CoCu5Ni2 (I4/mmm)

This crystal was modelled from Pd3Ni (P4/mmm; itself a constructed crystal) by replacing 83.3% of the Pd by Cu in an ordered pattern, then replacing Pd by Co.

How was it computed?
Structure relaxed by r2SCAN in our DFT code. Also run on that structure: AM05+SOC (VASP). Relaxed separately: PBEsol (our DFT code).

Computing times, on virtual CPUs of a shared AMD EPYC server
Method | k-points | One run
r2SCAN (our DFT code) | 10×10×10 | 2.3 min on 2 CPUs
PBEsol (our DFT code) | 10×10×10 | 1.8 min on 1 CPU
AM05+SOC (VASP) | 10×10×10 | not given
r2SCAN (our DFT code, second run) | 10×10×10 | 2.4 min on 4 CPUs
One run is the wall time to compute the 8-atom cell from scratch, at fixed geometry with those k-points, plus any analysis of its bands, orbitals and charges, which differs between methods.

r2SCAN tends to overstate a metal's moments. The density of states is a broadened average over interpolated bands, and can be 20% or more from the value at the Fermi level itself. Bulk CoCu5Ni2 was computed with parallel spins. At its relaxed geometry under PBEsol, the lower of two antiparallel starts ends within 15 meV per magnetic atom, so the true order is left open. That test may not hold for r2SCAN, which finds much larger moments.

Where are the atoms?
data_CoCu5Ni2
_symmetry_space_group_name_H-M 'I4/mmm'
_symmetry_Int_Tables_number 139
_cell_length_a 3.568
_cell_length_b 3.568
_cell_length_c 14.083
_cell_angle_alpha 90
_cell_angle_beta 90
_cell_angle_gamma 90
loop_
_atom_site_label
_atom_site_fract_x
_atom_site_fract_y
_atom_site_fract_z
Ni1 0 0 0.2499
Cu1 0 0 0
Co1 0 0 0.5
Cu2 0 0.5 0.1275

What does the calculation predict?
Property | Method and value
Formation energy (eV/atom) | r2SCAN gives 0.097, PBEsol gives 0.110
Spin moment per atom (μB) | r2SCAN gives 0.27, PBEsol gives 0.19, AM05+SOC gives 0.19
Volume per atom (Å³) | r2SCAN gives 11.21, PBEsol gives 10.94
Bulk modulus (GPa) | r2SCAN gives 176, PBEsol gives 188
Density of states at E_F (states/eV per atom) | r2SCAN gives 0.65, PBEsol gives 1.08, AM05+SOC gives 1.14

It has no band gap in r2SCAN.

What is known of its stability?
At 0 K, PBEsol finds no imaginary vibration at the zone centre. In r2SCAN it is unstable against its elements.